Relaxed surfaces of Mo5Mn6Si8 (Pnma)

Miller indices refer to the conventional cell with roughly a = 12.9 Å, b = 4.9 Å, c = 15.5 Å. A slab's termination, or an adsorbate's site, needn't be the most stable one. Unless it was free, the lattice is the bulk crystal's, which may come from another functional.

A (100) slab with CO added as an adsorbate (CMn24Mo20OSi32, net moment 46.3 μB), relaxed in RPBE with the first 56 atoms held:
78
Lattice="4.898 0 0 0 15.5218 0 0 0 27.4608" pbc="T T F"
Si 1.225 11.67 6.01
Si 3.674 0.201 6.734
Si 1.225 6.815 6.703
Mo 1.225 9.267 6.689
Mo 3.674 10.891 6.896
Mn 2.452 13.611 6.871
Mn 4.895 13.611 6.871
Si 1.225 3.149 7.166
Mn 3.674 2.6 7.443
Mo 3.674 7.69 7.534
Mo 1.225 0.672 7.691
Mn 2.492 5.084 7.754
Mn 4.855 5.084 7.754
Mn 1.225 11.636 8.52
Si 3.674 12.471 8.744
Si 2.479 9.634 8.797
Si 4.868 9.634 8.797
Si 1.225 13.946 8.946
Mo 1.225 7.349 9.314
Mo 3.674 15.064 9.273
Si 0.007 1.902 9.546
Si 2.442 1.902 9.546
Si 3.674 6.193 9.559
Si 1.225 4.772 9.759
Mn 3.674 3.885 10.013
Mo 3.674 8.428 10.742
Mn 1.225 10.165 10.713
Mn 0.039 12.768 10.738
Mn 2.41 12.768 10.738
Mo 1.225 15.494 10.871
Si 3.674 10.828 11.379
Mo 1.225 3.06 11.562
Mn 0.005 5.883 11.687
Mn 2.444 5.883 11.687
Mo 3.674 1.467 11.83
Si 1.225 8.029 11.813
Si 3.674 14.492 11.8
Si 3.674 3.893 12.426
Si 1.225 11.629 12.535
Si 3.674 7.493 13.148
Mo 1.225 14.055 13.131
Si 1.225 1.03 13.16
Mn 2.454 9.638 13.274
Mn 4.893 9.638 13.274
Mo 3.674 12.462 13.399
Si 1.225 4.694 13.582
Mo 3.674 0.028 14.09
Mn 2.488 2.754 14.223
Mn 4.859 2.754 14.223
Mn 3.674 5.357 14.247
Mo 1.225 7.094 14.219
Mn 1.225 11.636 14.948
Si 3.674 10.75 15.201
Si 1.225 9.329 15.402
Si 2.456 13.62 15.415
Si 4.891 13.62 15.415
Mo 3.664 8.181 15.647
Mo 1.225 0.451 15.693
Si 3.675 1.574 16.012
Si 1.224 3.044 16.213
Si 0.024 5.874 16.158
Si 2.414 5.872 16.157
Mn 3.673 3.875 16.441
Mn 0.064 10.438 17.22
Mn 2.421 10.446 17.318
Mo 3.677 14.85 17.276
Mo 1.208 7.78 17.41
Mn 1.222 12.949 17.495
Si 3.694 12.391 17.724
Mn 0.003 1.907 18.091
Mn 2.448 1.908 18.087
Mo 1.223 4.616 18.063
Si 3.671 8.683 18.238
Si 1.23 15.32 18.241
Mo 3.664 6.244 18.262
Si 3.673 3.849 18.955
C 1.645 10.651 18.958
O 1.347 10.757 20.094
